Relaxed point defects in ScSbS3 (P21/m)

Each is one defect in a periodic cell, named by the atoms that it adds and removes. Nearby atoms may have rearranged, and its site needn't be the most stable one. Unless it was free, the lattice is the bulk crystal's, which may come from another functional.

Mg in place of one Sc atom (MgS30Sb10Sc9, charge -1), relaxed in r2SCAN+rVV10:
50
Lattice="-6.814 7.4893 0.0096 6.8988 0 -9.1215 -6.7291 -3.7446 -9.1023" pbc="T T T"
Mg 0.634 -2.803 -16.546
Sb -2.65 -0.936 -16.412
S -0.488 -0.918 -15.211
S -3.925 0.939 -15.155
S -7.302 2.799 -15.214
S 4.187 -0.94 -12.196
S -2.639 2.811 -12.167
S -2.657 -0.934 -12.144
S -6.066 0.935 -12.105
S 0.754 0.928 -12.109
S -9.468 2.815 -12.14
S -6.068 4.668 -12.115
Sb -3.886 -2.809 -10.867
Sb -3.877 0.92 -10.879
Sb 3.004 0.937 -10.906
Sb -3.85 4.681 -10.924
Sc -0.378 2.79 -10.751
Sc -7.197 -0.946 -10.736
Sc -0.37 -0.931 -10.748
Sc -7.201 2.807 -10.732
S 5.441 0.937 -9.263
S -8.189 0.941 -9.22
S -1.366 0.936 -9.228
S -8.184 4.688 -9.215
S -1.37 4.676 -9.226
S -5.278 -0.927 -9.021
S 1.534 -0.941 -9.016
S -12.082 2.786 -9.021
S -5.284 2.813 -9.002
S 1.536 2.798 -9.023
Sc -6.279 0.922 -7.487
Sc 0.554 0.935 -7.501
Sc -6.272 4.688 -7.48
Sc 0.553 4.7 -7.5
Sb -2.812 -0.953 -7.298
Sb -9.628 2.829 -7.275
Sb -2.792 2.797 -7.306
Sb -2.73 6.564 -7.312
S -0.58 -0.927 -6.119
S 2.824 0.935 -6.067
S -7.394 2.817 -6.111
S -0.576 2.812 -6.126
S -3.999 4.67 -6.065
S -4.02 0.926 -6.04
S -10.813 4.69 -6.015
S -2.718 2.804 -3.059
S 0.672 0.931 -3.016
S -6.15 4.67 -2.997
Sb -3.962 4.697 -1.77
Sc -7.271 6.553 -1.621

Mg in place of one Sc atom (MgS30Sb10Sc9, charge +1), loosely relaxed in r2SCAN+rVV10:
50
Lattice="-6.814 7.4893 0.0096 6.8988 0 -9.1215 -6.7291 -3.7446 -9.1023" pbc="T T T"
Sb -2.859 -0.955 -16.605
Mg -5.922 4.231 -16.172
S -0.112 -1.02 -15.771
S -3.907 0.925 -15.187
S -7.368 2.626 -15.081
S 4.192 -0.96 -12.242
S -2.626 -0.936 -12.212
S 0.668 0.928 -12.188
S -6.069 4.679 -12.156
S -2.71 2.704 -12.127
S -9.558 2.95 -12.083
S -6.057 0.904 -12.031
Sb 3.002 0.933 -11.002
Sb -3.848 0.854 -10.878
Sb -3.878 4.703 -10.937
Sb -3.896 -2.701 -10.844
Sc -0.35 -0.911 -10.772
Sc -0.383 2.778 -10.807
Sc -7.331 -0.938 -10.724
Sc -7.199 2.838 -10.75
S 5.258 0.926 -9.35
S -8.196 1.007 -9.205
S -1.331 0.96 -9.231
S -8.161 4.713 -9.218
S -1.358 4.655 -9.235
S 1.592 -0.916 -9.051
S -12.101 2.786 -8.979
S 1.607 2.778 -9.006
S -5.243 2.883 -9.04
S -5.731 -1.082 -8.421
Sc 0.562 0.93 -7.492
Sc 0.546 4.652 -7.476
Sc -6.252 4.774 -7.49
Sc -6.211 1.239 -7.444
Sb -2.857 -0.939 -7.319
Sb -9.558 2.827 -7.286
Sb -2.733 2.822 -7.3
Sb -2.739 6.522 -7.312
S -0.637 -0.896 -6.163
S 2.827 0.949 -6.095
S -0.537 2.778 -6.104
S -4.011 4.689 -6.056
S -3.975 0.974 -6.042
S -7.376 2.9 -6.041
S -10.629 4.66 -5.889
S -2.709 2.882 -3.093
S -6.173 4.698 -3.011
S 0.659 0.972 -2.944
Sb -4.001 4.732 -1.78
Sc -7.302 6.56 -1.612
